Relaxed structures from a DFT study of SiCl4 adsorbed on Si(111), with one F on each top Si atom

They can include metastable forms and reference structures, such as a clean host or a free molecule. Learned potentials proposed many of the starting structures, and made any amorphous part.

A slab (Cl4F9H9Si55), relaxed in r2SCAN+rVV10 with the first 27 atoms held:
77
Lattice="11.531 0 0 -5.7655 9.9862 0 0 0 31" pbc="T T F"
H 1.922 1.11 5
H 5.766 1.11 5
H 9.609 1.11 5
H 0 4.438 5
H 3.844 4.438 5
H 7.687 4.438 5
H -1.922 7.767 5
H 1.922 7.767 5
H 5.766 7.767 5
Si 1.922 1.11 6.495
Si 5.766 1.11 6.495
Si 9.609 1.11 6.495
Si 0 4.438 6.495
Si 3.844 4.438 6.495
Si 7.687 4.438 6.495
Si -1.922 7.767 6.495
Si 1.922 7.767 6.495
Si 5.766 7.767 6.495
Si 0 0 7.28
Si 3.844 0 7.28
Si 7.687 0 7.28
Si -1.922 3.329 7.28
Si 1.922 3.329 7.28
Si 5.766 3.329 7.28
Si -3.844 6.657 7.28
Si 0 6.657 7.28
Si 3.844 6.657 7.28
Si 7.688 -0.001 9.628
Si -1.921 3.328 9.628
Si 1.922 3.328 9.627
Si 5.766 3.328 9.628
Si -3.844 6.657 9.629
Si 0.001 6.655 9.627
Si 3.845 6.657 9.629
Si -5.765 9.985 9.629
Si -1.922 9.985 9.628
Si 0.001 2.218 10.414
Si 3.844 2.219 10.41
Si 7.69 2.219 10.412
Si -1.921 5.547 10.414
Si 1.923 5.547 10.414
Si 5.767 5.546 10.416
Si -3.842 8.875 10.416
Si 0.001 8.873 10.41
Si 3.845 8.875 10.416
Si 0.001 2.218 12.769
Si 3.841 2.219 12.764
Si 7.691 2.219 12.767
Si -1.921 5.546 12.769
Si 1.923 5.546 12.769
Si 5.766 5.546 12.773
Si -3.843 8.875 12.772
Si 0.001 8.87 12.763
Si 3.845 8.875 12.772
Si 1.923 1.108 13.529
Si 5.765 1.106 13.501
Si 9.611 1.108 13.529
Si 0.001 4.437 13.527
Si 3.844 4.435 13.529
Si 7.689 4.436 13.529
Si -1.92 7.765 13.528
Si 1.923 7.764 13.528
Si 5.767 7.765 13.53
F 1.924 1.113 15.131
F 5.761 1.099 15.104
F 9.617 1.111 15.131
F 0.002 4.437 15.13
F 3.84 4.433 15.132
F 7.695 4.437 15.132
F -1.916 7.76 15.131
F 1.921 7.759 15.13
F 5.767 7.765 15.132
Cl 4.144 1.999 17.738
Cl 7.457 1.999 17.67
Cl 0.033 9.119 17.677
Si 5.814 1.038 18.357
Cl 5.856 1.018 20.378

A slab (Cl4F9H9Si55), relaxed in r2SCAN+rVV10 with the first 27 atoms held:
77
Lattice="11.531 0 0 -5.7655 9.9862 0 0 0 31" pbc="T T F"
H 1.922 1.11 5
H 5.766 1.11 5
H 9.609 1.11 5
H 0 4.438 5
H 3.844 4.438 5
H 7.687 4.438 5
H -1.922 7.767 5
H 1.922 7.767 5
H 5.766 7.767 5
Si 1.922 1.11 6.495
Si 5.766 1.11 6.495
Si 9.609 1.11 6.495
Si 0 4.438 6.495
Si 3.844 4.438 6.495
Si 7.687 4.438 6.495
Si -1.922 7.767 6.495
Si 1.922 7.767 6.495
Si 5.766 7.767 6.495
Si 0 0 7.28
Si 3.844 0 7.28
Si 7.687 0 7.28
Si -1.922 3.329 7.28
Si 1.922 3.329 7.28
Si 5.766 3.329 7.28
Si -3.844 6.657 7.28
Si 0 6.657 7.28
Si 3.844 6.657 7.28
Si 0 0 9.629
Si 7.688 0 9.629
Si -1.921 3.328 9.629
Si 1.922 3.328 9.628
Si 5.767 3.328 9.628
Si -3.842 6.658 9.627
Si -0.001 6.657 9.627
Si 3.844 6.657 9.628
Si -1.921 9.984 9.627
Si 0.001 2.218 10.416
Si 3.845 2.216 10.411
Si 7.688 2.218 10.416
Si -1.921 5.547 10.414
Si 1.921 5.548 10.411
Si 5.768 5.548 10.411
Si -3.842 8.876 10.414
Si 0.001 8.876 10.414
Si 3.845 8.876 10.416
Si 0.001 2.219 12.772
Si 3.845 2.215 12.764
Si 7.688 2.219 12.772
Si -1.922 5.547 12.77
Si 1.919 5.549 12.765
Si 5.769 5.55 12.765
Si -3.843 8.877 12.769
Si 0.001 8.875 12.769
Si 3.844 8.876 12.772
Si 1.924 1.109 13.529
Si 5.767 1.107 13.528
Si 9.61 1.109 13.53
Si 0 4.438 13.528
Si 3.845 4.437 13.502
Si 7.688 4.438 13.529
Si -1.921 7.766 13.527
Si 1.923 7.765 13.529
Si 5.768 7.767 13.528
F 1.929 1.107 15.132
F 5.765 1.102 15.131
F 9.611 1.108 15.132
F -0.003 4.441 15.131
F 3.846 4.434 15.104
F 7.689 4.442 15.132
F -1.92 7.766 15.13
F 1.92 7.763 15.132
F 5.774 7.768 15.131
Cl 3.958 2.533 17.713
Cl 2.14 5.301 17.692
Cl 5.445 5.492 17.695
Si 3.847 4.446 18.364
Cl 3.843 4.462 20.386

A slab (Cl4F9H9Si55), relaxed in r2SCAN+rVV10 with the first 27 atoms held:
77
Lattice="11.531 0 0 -5.7655 9.9862 0 0 0 31" pbc="T T F"
H 1.922 1.11 5
H 5.766 1.11 5
H 9.609 1.11 5
H 0 4.438 5
H 3.844 4.438 5
H 7.687 4.438 5
H -1.922 7.767 5
H 1.922 7.767 5
H 5.766 7.767 5
Si 1.922 1.11 6.495
Si 5.766 1.11 6.495
Si 9.609 1.11 6.495
Si 0 4.438 6.495
Si 3.844 4.438 6.495
Si 7.687 4.438 6.495
Si -1.922 7.767 6.495
Si 1.922 7.767 6.495
Si 5.766 7.767 6.495
Si 0 0 7.28
Si 3.844 0 7.28
Si 7.687 0 7.28
Si -1.922 3.329 7.28
Si 1.922 3.329 7.28
Si 5.766 3.329 7.28
Si -3.844 6.657 7.28
Si 0 6.657 7.28
Si 3.844 6.657 7.28
Si 0.001 -0.001 9.628
Si 7.688 0 9.629
Si -1.922 3.33 9.628
Si 1.922 3.329 9.624
Si 5.767 3.33 9.628
Si -3.843 6.658 9.629
Si 0 6.659 9.629
Si 3.845 6.658 9.628
Si -1.921 9.985 9.629
Si 0.002 2.22 10.409
Si 3.844 2.22 10.408
Si 7.689 2.22 10.414
Si -1.921 5.548 10.417
Si 1.923 5.546 10.408
Si 5.767 5.548 10.417
Si -3.843 8.876 10.416
Si 0.001 8.877 10.418
Si 3.845 8.877 10.416
Si 0.003 2.221 12.762
Si 3.841 2.222 12.76
Si 7.688 2.221 12.769
Si -1.921 5.549 12.773
Si 1.922 5.545 12.759
Si 5.766 5.549 12.773
Si -3.843 8.877 12.773
Si 0.002 8.878 12.776
Si 3.844 8.878 12.773
Si 1.923 1.111 13.525
Si 5.761 1.116 13.519
Si 9.614 1.114 13.521
Si 0.003 4.438 13.525
Si 3.843 4.438 13.524
Si 7.689 4.438 13.531
Si -1.92 7.768 13.533
Si 1.924 7.76 13.52
Si 5.766 7.768 13.532
F 1.925 1.116 15.127
F 5.742 1.139 15.121
F 9.632 1.129 15.123
F 0.008 4.437 15.127
F 3.839 4.434 15.127
F 7.689 4.434 15.135
F 1.929 7.728 15.122
F -1.92 7.768 15.136
F 5.764 7.77 15.136
Cl 0.248 9.053 17.613
Cl 7.671 1.929 17.695
Cl 3.558 9.052 17.666
Si 7.658 0.007 18.325
Cl 1.858 9.953 20.346
